Relaxed surfaces of CsBa5Sb24Ti17Nb (Fmm2)

Miller indices refer to the conventional cell with roughly a = 17.8 Å, b = 10.2 Å, c = 26.3 Å. A slab's termination, or an adsorbate's site, needn't be the most stable one. Unless it was free, the lattice is the bulk crystal's, which may come from another functional.

A (110) slab (15 Ba, 3 Cs, 3 Nb, 72 Sb and 51 Ti atoms), relaxed in r2SCAN+rVV10:
144
Lattice="10.2413 0 0 0 26.2601 0 0 0 31.109" pbc="T T F"
Ti 0.305 11.036 8.527
Ti 4.808 15.363 8.545
Sb 5.856 13.09 9.311
Sb 9.351 8.842 9.365
Sb 9.467 13.215 9.437
Sb 9.303 17.302 9.36
Sb 5.912 17.603 9.43
Sb 5.9 8.974 9.482
Ti 7.672 11.06 9.778
Sb 2.491 14.977 9.839
Ti 7.605 15.276 9.784
Ba 2.215 18.475 9.771
Ba 2.401 7.872 9.863
Sb 2.579 11.379 9.876
Ti 2.824 2.115 10.019
Ti 7.524 24.049 10.007
Cs 5.373 5.239 10.49
Sb 8.545 0.036 10.813
Sb 1.797 22.024 10.782
Sb 1.721 4.379 10.885
Sb 1.866 26.149 10.94
Sb 8.549 21.808 10.959
Ti 5.157 11.029 11.105
Ti 10.194 15.342 11.087
Sb 8.803 4.332 11.172
Ti 0.014 10.963 11.185
Nb 5.121 15.333 11.164
Ba 5.093 21.087 11.192
Ti 0.034 24.046 11.228
Ti 0.12 2.069 11.289
Sb 5.201 24.628 11.342
Sb 5.156 1.597 11.363
Ba 7.717 7.885 12.397
Ba 7.711 18.345 12.433
Ti 2.615 24.002 12.52
Ti 7.831 2.111 12.585
Sb 4.355 8.732 12.55
Sb 7.698 11.423 12.623
Sb 0.899 13.167 12.617
Sb 7.722 14.859 12.628
Sb 0.809 17.532 12.641
Sb 4.297 17.641 12.551
Ti 7.77 24.08 12.64
Ti 2.629 2.21 12.663
Sb 0.833 8.727 12.694
Ti 2.603 10.904 12.688
Sb 4.28 13.149 12.699
Ti 2.615 15.415 12.675
Sb 6.921 4.424 13.921
Sb 3.527 4.48 14.047
Ba 0.106 21.023 13.958
Sb 6.9 21.788 14.043
Sb 0.066 1.724 14.088
Ba 0.115 5.237 14.081
Ti 0.039 10.949 14.114
Ti 5.179 10.871 14.092
Ti 0.05 15.366 14.107
Ti 5.168 15.448 14.082
Sb 3.51 21.871 14.073
Sb 0.091 24.49 14.054
Sb 3.462 26.208 14.077
Ti 5.167 2.214 14.161
Ti 5.214 24.032 14.166
Sb 6.932 26.253 14.155
Sb 9.424 8.67 15.533
Sb 6.022 13.155 15.503
Sb 9.386 17.61 15.522
Nb 2.633 2.228 15.554
Ti 7.753 2.3 15.554
Ba 2.633 7.96 15.554
Sb 6.082 8.67 15.576
Ti 7.753 10.915 15.554
Sb 2.633 11.485 15.554
Sb 9.485 13.155 15.606
Sb 2.633 14.891 15.554
Ti 7.753 15.358 15.554
Sb 6.12 17.61 15.587
Cs 2.633 18.607 15.554
Ti 7.753 23.95 15.554
Ti 2.633 23.996 15.554
Ti 0.098 2.214 16.948
Ti 0.051 24.032 16.943
Sb 5.199 1.724 17.021
Ba 5.15 5.237 17.028
Ti 0.086 10.871 17.017
Ti 5.226 10.949 16.995
Ti 0.097 15.448 17.027
Ti 5.215 15.366 17.002
Sb 1.755 21.871 17.036
Sb 1.803 26.208 17.032
Sb 8.574 26.253 16.954
Sb 1.738 4.48 17.062
Sb 8.606 21.788 17.066
Sb 5.174 24.49 17.055
Sb 8.586 4.424 17.188
Ba 5.159 21.023 17.151
Ti 2.636 2.21 18.446
Sb 4.432 8.727 18.415
Ti 2.662 10.904 18.421
Sb 0.985 13.149 18.41
Ti 2.65 15.415 18.434
Ti 7.675 2.111 18.524
Sb 7.809 11.423 18.486
Sb 4.366 13.167 18.492
Sb 7.785 14.859 18.481
Sb 4.456 17.532 18.468
Ti 7.737 24.08 18.469
Sb 0.91 8.732 18.559
Sb 0.968 17.641 18.558
Ti 2.65 24.002 18.589
Ba 7.79 7.885 18.712
Ba 7.796 18.345 18.676
Sb 0.109 1.597 19.746
Ti 5.145 2.069 19.82
Sb 0.064 24.628 19.767
Sb 6.703 4.332 19.937
Ti 5.251 10.963 19.924
Nb 0.144 15.333 19.945
Ba 0.173 21.087 19.917
Ti 5.231 24.046 19.881
Ti 0.108 11.029 20.004
Ti 5.313 15.342 20.022
Sb 3.544 4.379 20.224
Sb 6.957 21.808 20.15
Sb 3.399 26.149 20.169
Sb 6.962 0.036 20.296
Sb 3.468 22.024 20.327
Cs 10.133 5.239 20.619
Ti 2.441 2.115 21.09
Ti 7.983 24.049 21.102
Ba 2.864 7.872 21.246
Sb 2.686 11.379 21.233
Ti 7.835 11.06 21.331
Sb 2.774 14.977 21.27
Ti 7.902 15.276 21.325
Ba 3.05 18.475 21.338
Sb 9.607 8.974 21.627
Sb 6.155 8.842 21.744
Sb 6.039 13.215 21.672
Sb 6.204 17.302 21.748
Sb 9.595 17.603 21.679
Sb 9.65 13.09 21.798
Ti 4.96 11.036 22.582
Ti 0.457 15.363 22.564

A (311) slab (15 Ba, 3 Cs, 3 Nb, 72 Sb and 51 Ti atoms), relaxed in r2SCAN+rVV10 with the first 60 atoms held:
144
Lattice="14.0845 0 0 -5.5326 16.795 0 0 0 30.8332" pbc="T T F"
Ti 7.398 3.915 12.495
Ti 5.56 9.515 12.459
Ti 3.707 15.111 12.476
Sb 8.838 1.287 12.582
Sb 7.035 6.898 12.591
Sb 5.15 12.482 12.584
Sb 11.947 2.307 13.226
Sb 10.142 7.922 13.229
Sb 8.258 13.51 13.216
Ti 11.569 5.287 13.312
Ti 7.838 16.472 13.324
Ti 9.716 10.887 13.352
Sb 3.244 8.73 13.733
Sb 1.338 14.355 13.736
Sb 5.026 3.146 13.755
Ba 1.159 3.398 13.896
Cs -0.459 9.069 13.944
Ba -2.529 14.592 13.9
Sb 9.175 4.48 14.563
Sb 7.328 10.042 14.55
Sb 5.486 15.668 14.578
Ti 7.396 2.348 14.989
Ti 6.502 5.153 15
Ti 5.56 7.932 14.999
Ti 4.665 10.758 14.996
Ti 3.709 13.562 14.981
Ti 2.814 16.357 14.989
Sb 5.663 0.199 15.381
Sb 1.034 0.265 15.399
Sb 3.819 5.785 15.4
Sb 2.005 11.44 15.422
Sb -2.615 11.469 15.44
Sb -0.81 5.831 15.451
Ti 12.449 0.909 15.838
Ti 11.527 3.709 15.837
Ti 10.604 6.509 15.836
Ti 9.716 9.338 15.837
Nb 8.754 12.104 15.836
Ti 7.881 14.9 15.853
Sb 9.778 1.587 16.269
Sb 7.933 7.194 16.254
Sb 6.062 12.81 16.276
Ba 1.839 8.285 16.889
Ba 0.043 13.874 16.939
Ba 3.683 2.637 16.969
Sb -0.191 2.943 17.068
Sb -2.035 8.509 17.12
Sb -3.832 14.128 17.097
Ti 7.404 0.785 17.485
Ti 5.551 6.38 17.502
Ti 3.709 11.98 17.521
Sb 6.994 3.752 17.61
Sb 5.15 9.352 17.607
Sb 3.347 14.963 17.617
Sb 10.103 4.78 18.242
Sb 8.258 10.372 18.252
Ti 7.881 13.351 18.338
Sb 6.453 15.986 18.255
Ti 11.56 2.156 18.378
Ti 9.683 7.741 18.35
Cs 3.503 1.7 7.659
Sb -1.8 5.566 8.288
Sb 10.406 11.141 8.318
Sb 0.182 0.001 8.476
Ti -0.72 2.851 8.549
Ti -2.608 8.373 8.472
Ti -4.433 13.977 8.529
Sb 6.943 0.634 8.787
Sb 5.004 6.222 8.816
Ba 1.35 6.708 8.892
Sb 3.126 11.837 8.857
Ba -0.507 12.309 8.851
Sb 11.008 1.905 9.306
Sb 7.245 13.23 9.304
Sb 9.139 7.554 9.359
Ti 8.4 2.591 10.142
Ti 7.355 5.566 10.135
Ti 6.52 8.178 10.136
Sb 3.852 8.962 10.115
Ti 5.522 11.173 10.127
Sb 1.987 14.555 10.124
Ti 3.689 16.751 10.144
Sb 5.722 3.351 10.153
Ti 4.658 13.786 10.151
Sb -0.727 9.08 10.274
Sb 1.195 3.441 10.364
Sb -2.574 14.653 10.358
Nb 12.456 4.002 10.789
Ti 11.599 6.883 10.816
Ti 10.617 9.618 10.783
Ti 9.669 12.469 10.773
Ti 8.771 15.229 10.821
Ti 13.434 1.295 10.864
Sb 6.102 15.923 11.145
Sb 9.772 4.763 11.15
Sb 7.944 10.313 11.159
Ba 5.434 0.24 11.845
Ba 3.717 5.791 11.964
Sb -0.11 6.028 12.03
Ba 1.801 11.352 12.001
Sb -2.033 11.721 11.992
Sb 1.689 0.446 12.095
Sb 5.084 0.008 18.768
Sb 3.165 5.622 18.787
Sb 1.326 11.214 18.788
Cs 1.388 0.345 18.917
Ba -0.643 5.868 18.867
Ba -2.506 11.482 18.867
Sb 9.156 1.309 19.681
Sb 7.325 6.919 19.708
Sb 5.477 12.529 19.675
Ti 6.506 2.055 20.04
Ti 5.54 4.806 20.029
Ti 4.652 7.632 20.046
Ti 3.686 10.378 20.026
Ti 1.853 15.971 20.038
Ti 2.807 13.226 20.058
Sb 3.79 2.652 20.541
Sb 1.894 8.179 20.488
Sb 0.045 13.78 20.503
Ti 11.586 0.536 20.708
Sb -0.769 2.682 20.749
Nb 10.615 3.461 20.681
Ti 9.777 6.081 20.701
Sb -2.668 8.315 20.69
Ti 8.748 9.072 20.682
Ti 7.887 11.678 20.709
Ti 6.876 14.674 20.71
Sb -4.542 13.876 20.757
Sb 8.004 4.101 21.529
Sb 6.136 9.682 21.498
Sb 4.285 15.291 21.498
Ba -2.054 16.189 21.852
Ba 1.713 4.971 21.993
Sb 12.151 5.427 22.008
Ba -0.168 10.544 21.96
Sb 10.258 11.046 21.999
Sb 8.355 16.597 22.068
Ti 3.772 8.872 22.326
Ti 1.922 14.463 22.329
Ti 5.659 3.288 22.362
Sb 6.672 0.524 22.489
Sb 4.869 6.127 22.511
Sb 2.998 11.695 22.499

A (511) slab (20 Ba, 4 Cs, 4 Nb, 96 Sb and 68 Ti atoms), relaxed in r2SCAN+rVV10 with the first 68 atoms held:
192
Lattice="14.0845 0 0 4.8635 25.3623 0 0 0 29.7208" pbc="T T F"
Sb 7.035 9.688 12.435
Sb 11.622 1.803 12.638
Sb 5.486 18.677 12.644
Ti 7.398 6.745 12.931
Sb 10.142 10.817 12.857
Ti 16.898 19.434 12.911
Ti 5.994 23.667 12.92
Ba 5.527 2.998 13.044
Sb 1.654 3.263 13.226
Sb 3.244 11.709 13.191
Sb 14.215 20.136 13.168
Sb 9.586 20.204 13.173
Cs 13.625 12.084 13.331
Sb 8.838 4.186 13.537
Ti 11.569 8.251 13.461
Ti 3.709 16.693 13.457
Ti 6.916 20.923 13.476
Sb 7.328 13.157 13.732
Sb 4.245 21.672 13.764
Ti 9.24 1.253 14.022
Sb 11.947 5.314 13.967
Ti 4.665 13.947 14.027
Ti 7.881 18.177 14.046
Ba 12.235 22.84 14.242
Sb 5.026 6.24 14.319
Sb 11.469 14.732 14.321
Sb 16.089 14.701 14.309
Sb 8.361 23.16 14.278
Ba 15.244 6.515 14.407
Ti 13.371 2.755 14.584
Ti 5.56 11.178 14.589
Nb 8.754 15.433 14.583
Sb 15.546 24.06 14.649
Sb 9.175 7.708 14.846
Sb 6.062 16.213 14.874
Ti 6.502 8.455 15.142
Ti 9.716 12.722 15.132
Ti 15.956 21.127 15.115
Sb 18.654 25.193 15.065
Ba 14.127 17.387 15.314
Sb 6.87 0.761 15.407
Sb 3.819 9.153 15.408
Sb 13.275 9.208 15.449
Sb 10.253 17.667 15.418
Ba 3.004 1.026 15.521
Ti 7.396 5.703 15.686
Ti 10.604 9.949 15.692
Ti 6.028 22.648 15.718
Sb 17.431 18.588 15.763
Sb 11.019 2.215 15.972
Sb 7.933 10.704 15.966
Ti 8.346 2.972 16.239
Ti 11.527 7.205 16.248
Sb 6.453 19.718 16.185
Ti 3.709 15.645 16.26
Ba 15.923 11.899 16.373
Sb 1.034 3.742 16.501
Sb 5.663 3.674 16.496
Sb 13.64 20.61 16.519
Sb 12.05 12.164 16.555
Cs 9.937 20.984 16.659
Ti 9.242 0.231 16.785
Ti 12.449 4.461 16.804
Ti 7.881 17.151 16.789
Sb 5.15 13.086 16.865
Sb 9.778 5.21 17.092
Sb 17.724 22.057 17.06
Sb 8.258 14.214 17.295
Sb 7.397 15.137 7.688
Sb 16.561 16.671 8.398
Sb 7.546 23.253 8.464
Sb 12.37 7.312 8.605
Ti 9.435 2.98 8.722
Ti 5.053 16.139 8.708
Ti 7.722 20.537 8.73
Ba 12.317 25.013 8.736
Sb 11.228 16.793 8.803
Sb 5.053 8.273 8.883
Ba 15.383 8.933 8.862
Sb 9.241 9.631 9.011
Cs 3.277 3.212 9.072
Ti 8.46 17.338 9.074
Sb 5.966 18.605 9.114
Sb 10.666 0.615 9.234
Ti 5.774 13.448 9.197
Ti 13.427 4.873 9.311
Sb 4.045 11.316 9.456
Ba 14.219 19.131 9.468
Sb 10.139 19.607 9.501
Sb 6.949 2.872 9.595
Ti 9.38 14.827 9.628
Sb 13.906 1.985 9.736
Ti 6.687 10.462 9.731
Sb 13.077 11.394 9.702
Ti 15.941 23.184 9.818
Ti 10.444 11.807 10.163
Ti 6.037 24.769 10.249
Sb 10.989 4.303 10.347
Ti 7.433 7.904 10.251
Sb 17.284 20.692 10.367
Sb 11.988 14.202 10.479
Ti 11.564 9.193 10.558
Sb 7.946 12.744 10.55
Ba 15.836 13.967 10.584
Ti 3.734 17.781 10.652
Ti 8.318 4.98 10.815
Sb 5.675 5.833 10.783
Sb 6.308 21.775 10.833
Sb 13.534 22.562 10.795
Sb 1.227 5.824 10.955
Ba 9.754 22.906 11.134
Ti 7.818 19.273 11.238
Ti 9.24 2.23 11.272
Nb 12.518 6.491 11.351
Sb 5.049 15.147 11.356
Sb 9.79 7.247 11.494
Sb 17.746 24.181 11.483
Ti 5.528 12.222 11.812
Sb 8.308 16.34 11.782
Ti 13.401 3.831 11.879
Ti 15.028 24.844 11.87
Sb 2.934 0.358 12.033
Ba 3.719 8.525 12.01
Sb 13.924 8.812 12.037
Sb 15.455 17.204 12.036
Sb 7.483 0.226 12.083
Ba 11.555 17.521 12.166
Ti 0.221 1.06 12.392
Ti 9.757 13.763 12.419
Ti 15.904 22.182 12.401
Ti 13.436 1.699 17.323
Ti 5.549 10.142 17.333
Ti 15.048 22.829 17.332
Ba 3.592 6.192 17.702
Sb 13.905 6.688 17.735
Sb 15.461 15.082 17.705
Ba 11.562 15.385 17.702
Sb 12.368 23.611 17.692
Sb 7.781 23.67 17.651
Sb 6.778 7.469 17.863
Ti 9.726 11.674 17.917
Ti 15.955 20.084 17.892
Nb 5.054 24.395 17.858
Sb 10.302 8.875 18.177
Sb 5.457 16.67 18.216
Sb 16.373 25.097 18.332
Ba 5.428 0.911 18.446
Ti 16.83 17.407 18.378
Ti 7.389 4.533 18.519
Ti 6.045 21.679 18.465
Sb 14.046 18.066 18.82
Sb 1.738 1.303 18.877
Sb 8.904 2.088 18.862
Ti 6.94 18.913 18.92
Sb 9.586 18.045 19.011
Ti 11.586 6.105 19.063
Sb 3.276 9.658 19.095
Ba 13.535 10.001 19.091
Ti 3.744 14.706 19.187
Sb 7.405 11.057 19.298
Sb 12.118 3.213 19.355
Sb 4.272 19.594 19.392
Ti 4.869 12.044 19.529
Ti 7.797 15.972 19.491
Nb 8.937 6.896 19.579
Ti 13.906 24.663 19.606
Ba 12.075 20.826 19.783
Ti 13.433 0.695 19.9
Sb 16.258 12.479 19.885
Ti 5.892 8.972 20.048
Ti 8.514 13.423 20
Sb 15.375 21.945 20.031
Sb 5.144 3.91 20.227
Sb 8.372 20.975 20.179
Sb 11.047 12.413 20.405
Ti 15.909 19.086 20.449
Ti 9.586 9.948 20.582
Sb 4.732 23.316 20.56
Ti 6.584 6.303 20.69
Sb 6.003 14.228 20.773
Sb 10.207 15.601 20.831
Ba 13.976 14.92 20.861
Ti 7.357 2.543 20.994
Cs 1.189 4.676 20.983
Sb 3.892 7.435 20.984
Ti 5.868 20.918 21.01
Ba 8.099 24.256 21.028
Sb 8.988 4.657 21.079
Sb 11.408 7.946 21.06
Sb 16.953 16.63 21.077
Sb 11.837 25.207 21.387
Sb 7.876 8.324 21.945

A (310) slab (20 Ba, 4 Cs, 4 Nb, 96 Sb and 68 Ti atoms), relaxed in r2SCAN+rVV10 with the first 78 atoms held:
192
Lattice="17.6828 0 0 0 26.2601 0 0 0 25.8188" pbc="T T F"
Sb 2.972 1.663 11.624
Sb 8.869 1.706 11.629
Sb 14.767 1.663 11.634
Ti 0.028 2.202 11.629
Ti 5.92 2.243 11.649
Ti 11.819 2.243 11.609
Ba 2.976 5.2 11.631
Ba 14.762 5.2 11.627
Cs 8.869 5.442 11.629
Ti 0.028 10.901 11.629
Ti 2.972 10.931 11.624
Ti 5.906 10.906 11.62
Ti 8.869 10.939 11.629
Ti 11.832 10.906 11.638
Ti 14.767 10.931 11.635
Ti 0.028 15.332 11.629
Ti 2.976 15.332 11.63
Nb 8.869 15.325 11.629
Ti 14.763 15.332 11.628
Ti 5.941 15.373 11.637
Ti 11.798 15.373 11.621
Ba 14.74 21.037 11.589
Ba 8.869 21.089 11.629
Ti 0.028 24.031 11.629
Ti 5.923 24.036 11.611
Ti 11.816 24.036 11.647
Sb 2.976 24.589 11.631
Sb 8.869 24.633 11.629
Sb 14.763 24.589 11.628
Ba 2.999 21.037 11.67
Sb 1.527 8.7 12.457
Sb 13.327 8.7 12.477
Sb 7.388 8.75 12.49
Sb 1.496 13.132 12.498
Sb 7.357 13.116 12.508
Sb 13.276 13.132 12.483
Sb 1.496 17.539 12.453
Sb 13.316 17.539 12.506
Sb 7.416 17.585 12.474
Sb 0.056 0.002 13.336
Sb 11.835 0.002 13.32
Sb 0.016 4.409 13.313
Sb 5.916 4.455 13.345
Sb 0.005 21.83 13.342
Sb 5.944 21.88 13.329
Sb 5.975 26.246 13.311
Sb 11.836 4.409 13.366
Sb 11.805 21.83 13.361
Ba 10.333 7.907 14.149
Ti 1.534 2.243 14.198
Nb 4.463 2.195 14.19
Ti 7.391 2.243 14.181
Ti 10.356 2.202 14.189
Ti 13.304 2.202 14.19
Ti 16.252 2.202 14.191
Ba 16.275 7.907 14.23
Ba 4.463 7.959 14.19
Ti 1.516 10.906 14.171
Ti 7.409 10.906 14.208
Ti 13.304 10.901 14.19
Sb 4.463 11.503 14.19
Sb 10.356 11.459 14.188
Sb 16.252 11.459 14.191
Sb 4.463 14.836 14.19
Sb 10.36 14.793 14.195
Sb 16.248 14.793 14.184
Ti 13.304 15.332 14.19
Ti 1.513 15.373 14.21
Ti 7.412 15.373 14.169
Ba 10.356 18.33 14.187
Ba 16.252 18.33 14.192
Cs 4.463 18.572 14.19
Ti 1.499 24.036 14.181
Ti 7.426 24.036 14.198
Ti 13.304 24.031 14.19
Ti 4.463 24.069 14.19
Ti 10.36 24.061 14.195
Ti 16.248 24.061 14.184
Sb 14.817 0.036 7.727
Sb 8.905 -0.002 7.788
Sb 2.992 26.252 7.788
Sb 8.799 4.297 8.232
Cs 13.13 18.532 8.211
Sb 2.952 4.347 8.312
Sb 14.706 4.366 8.302
Sb 2.917 21.896 8.339
Sb 8.838 21.91 8.307
Sb 14.739 22.024 8.263
Ba 1.372 7.765 9.044
Ba 13.182 7.856 9.026
Ti 1.625 2.013 9.125
Ti 4.325 2.031 9.132
Ti 7.519 1.997 9.106
Nb 13.398 2 9.143
Ti 10.243 2.063 9.118
Ba 7.304 7.707 9.126
Sb 7.364 14.931 9.126
Ba 1.347 18.502 9.067
Ba 7.302 18.485 9.067
Ti 1.624 24.248 9.133
Ti 4.33 24.21 9.136
Ti 7.508 24.248 9.133
Ti 10.202 24.218 9.123
Ti 13.419 24.342 9.121
Ti 16.12 24.257 9.126
Ti 16.107 2.053 9.156
Sb 1.483 11.325 9.166
Sb 7.387 11.32 9.165
Sb 13.285 11.477 9.164
Sb 13.28 14.785 9.195
Sb 1.49 14.937 9.165
Ti 4.425 10.931 9.286
Ti 16.255 10.937 9.29
Ti 10.29 10.975 9.251
Ti 4.429 15.322 9.264
Ti 10.268 15.332 9.298
Ti 16.26 15.325 9.301
Sb 0.048 4.316 9.545
Sb 5.924 4.299 9.477
Sb 11.819 4.353 9.493
Sb 5.943 21.939 9.516
Sb 0.024 21.958 9.519
Sb 11.863 22.008 9.507
Sb 0.023 0.005 9.975
Sb 5.907 0.005 9.975
Sb 11.749 26.253 10.017
Sb 10.32 8.708 10.619
Sb 4.378 17.613 10.604
Sb 4.378 8.635 10.655
Sb 16.164 8.638 10.664
Sb 10.345 17.64 10.666
Sb 16.144 17.607 10.681
Sb 4.455 13.136 10.769
Sb 10.38 13.119 10.768
Sb 16.245 13.124 10.771
Sb 8.877 0.006 15.05
Sb 14.77 26.254 15.048
Sb 14.871 4.476 15.138
Sb 2.951 26.249 15.05
Sb 2.987 4.51 15.153
Sb 8.953 4.483 15.215
Sb 3.012 21.838 15.2
Sb 8.954 21.765 15.164
Sb 14.85 21.768 15.155
Sb 1.583 13.123 15.802
Sb 7.425 13.135 15.843
Sb 13.309 13.135 15.844
Sb 7.389 8.809 16.302
Sb 13.308 8.828 16.3
Sb 1.469 8.878 16.312
Sb 7.408 17.429 16.342
Sb 13.283 17.446 16.273
Sb 1.513 17.483 16.326
Ti 3.064 2.202 16.521
Ti 14.754 2.195 16.518
Ti 8.906 24.061 16.533
Ti 14.76 24.067 16.529
Sb 0.052 1.655 16.624
Ti 8.903 2.192 16.555
Ti 3.042 24.105 16.568
Sb 5.967 1.801 16.693
Sb 11.842 1.807 16.654
Ti 3.13 11.088 16.696
Ti 5.824 11.118 16.686
Ti 9.002 11.08 16.683
Ti 11.708 11.118 16.685
Ti 14.895 11.127 16.693
Ti 17.596 11.212 16.698
Ti 5.813 15.128 16.713
Ti 11.707 15.143 16.693
Nb 17.617 15.13 16.676
Ti 3.088 15.193 16.7
Ti 9.007 15.161 16.687
Ti 14.908 15.183 16.663
Ba 6.028 20.837 16.693
Sb 5.945 24.45 16.654
Sb 11.849 24.455 16.652
Sb 0.047 24.607 16.655
Ba 6.03 5.355 16.752
Ba 11.985 5.372 16.752
Ba 11.96 20.896 16.775
Ba 0.15 20.986 16.793
Sb 4.494 8.78 17.512
Sb 10.415 8.766 17.48
Sb 10.38 17.478 17.507
Sb 16.309 17.496 17.517
Cs 0.202 5.402 17.608
Sb 16.276 8.894 17.556
Sb 4.533 17.427 17.587
Sb 4.427 13.128 18.031
Sb 10.34 13.122 18.031
Sb 16.198 13.166 18.091

A (311) slab (15 Ba, 3 Cs, 3 Nb, 72 Sb and 51 Ti atoms), relaxed in r2SCAN+rVV10 with the first 60 atoms held:
144
Lattice="14.0845 0 0 -5.5326 16.795 0 0 0 31.0766" pbc="T T F"
Sb -0.294 2.974 12.709
Sb -2.098 8.588 12.712
Sb -3.982 14.177 12.699
Ti 1.131 0.343 12.807
Ti -0.671 5.953 12.795
Ti -2.524 11.553 12.835
Sb 6.87 3.812 13.238
Sb 5.089 9.396 13.216
Sb 3.182 15.021 13.219
Ba 3.004 4.064 13.379
Cs 1.385 9.736 13.427
Ba -0.685 15.258 13.383
Sb 11.019 5.147 14.046
Sb 9.172 10.708 14.033
Sb 7.331 16.334 14.061
Ti 10.19 0.228 14.472
Ti 9.24 3.014 14.472
Ti 8.346 5.82 14.483
Ti 7.404 8.599 14.482
Ti 6.51 11.424 14.479
Ti 5.553 14.229 14.465
Sb 2.879 0.931 14.882
Sb 7.507 0.865 14.864
Sb 1.034 6.497 14.934
Sb 5.663 6.452 14.883
Sb -0.771 12.135 14.923
Sb 3.849 12.107 14.905
Ti 0.208 1.575 15.321
Ti -0.713 4.375 15.32
Ti -1.636 7.175 15.319
Ti -2.524 10.004 15.32
Nb -3.487 12.771 15.319
Ti -4.36 15.566 15.336
Sb 9.778 7.861 15.737
Sb 11.622 2.253 15.752
Sb 7.906 13.477 15.759
Ba 3.683 8.951 16.372
Ba 1.887 14.541 16.422
Ba 5.527 3.303 16.452
Sb 1.654 3.609 16.551
Sb -0.191 9.175 16.603
Sb -1.988 14.795 16.58
Ti 9.249 1.451 16.968
Ti 7.396 7.047 16.985
Ti 5.553 12.646 17.004
Sb 8.838 4.418 17.093
Sb 6.994 10.018 17.091
Sb 5.191 15.629 17.1
Sb 11.947 5.446 17.725
Sb 10.103 11.038 17.735
Sb 8.298 16.653 17.738
Ti -2.558 8.408 17.833
Ti -4.36 14.018 17.821
Ti -0.68 2.822 17.861
Sb 6.933 0.666 18.242
Sb 5.026 6.29 18.245
Sb 3.182 11.876 18.264
Ba 1.159 6.528 18.409
Ba -0.685 12.129 18.405
Cs 3.229 1.005 18.453
Cs 4.968 1.924 7.614
Sb 8.854 1.403 8.251
Sb 6.878 6.989 8.299
Sb 5.035 12.577 8.336
Ba 3.171 7.57 8.398
Ba 1.368 13.072 8.371
Sb 12.951 2.649 8.548
Sb 9.199 13.879 8.579
Sb 11.059 8.235 8.652
Sb 0.759 9.72 9.448
Sb 7.702 4.017 9.495
Sb 5.794 9.661 9.545
Sb 3.96 15.266 9.524
Ti 11.199 0.716 9.565
Ti 10.451 3.306 9.585
Ti 9.295 6.307 9.56
Ti 8.504 8.881 9.579
Ti 7.493 11.902 9.58
Ti 6.675 14.475 9.588
Sb 2.722 4.139 9.88
Sb -0.985 15.211 9.891
Ti 0.889 1.963 10.346
Nb -0.031 4.528 10.323
Ti -0.85 7.545 10.281
Ti -1.815 10.138 10.261
Ti -2.835 13.137 10.304
Ti -3.709 15.716 10.316
Sb 11.533 5.45 10.83
Sb 9.741 10.965 10.799
Sb 7.874 16.574 10.804
Sb 3.453 1.097 11.132
Sb -0.311 12.358 11.25
Ba 7.297 0.897 11.275
Sb 1.634 6.652 11.296
Ba 5.571 6.421 11.405
Ba 3.664 12.015 11.452
Ti 9.177 4.556 11.979
Ti 7.363 10.162 11.963
Ti 5.491 15.761 11.978
Sb 10.574 1.921 12.092
Sb 8.81 7.539 12.107
Sb 6.919 13.124 12.106
Sb 11.015 1.986 19.088
Sb 9.167 7.608 19.116
Sb 7.331 13.203 19.104
Ti 8.349 2.709 19.481
Ti 7.377 5.473 19.475
Ti 6.489 8.293 19.486
Ti 5.532 11.047 19.477
Ti 4.648 13.884 19.494
Ti 3.707 16.646 19.485
Sb -0.752 9.022 19.948
Sb 1.1 3.4 20.017
Sb 3.747 8.846 20.026
Sb -2.613 14.577 20.008
Sb 5.649 3.299 20.091
Sb 1.917 14.455 20.054
Ti 13.452 1.27 20.319
Nb 12.484 4.097 20.31
Ti 11.635 6.863 20.295
Ti 10.664 9.684 20.31
Ti 9.752 12.445 20.318
Ti 8.814 15.292 20.318
Sb 6.121 15.923 20.734
Sb 9.783 4.78 20.751
Sb 7.959 10.328 20.758
Ba 5.455 0.087 21.386
Ba 3.651 5.659 21.467
Ba 1.815 11.262 21.466
Sb -0.045 6.122 21.705
Sb -1.903 11.742 21.685
Sb 1.733 0.523 21.776
Ti 7.52 3.992 21.842
Ti 5.654 9.518 21.795
Ti 3.832 15.124 21.805
Sb 8.875 1.311 21.995
Sb 6.929 6.869 22.005
Sb 5.144 12.468 21.995
Sb 12.077 2.356 22.621
Ti 11.664 5.325 22.595
Sb 10.444 8.039 22.593
Ti 9.829 10.925 22.597
Sb 8.48 13.609 22.585
Ti 7.922 16.519 22.627
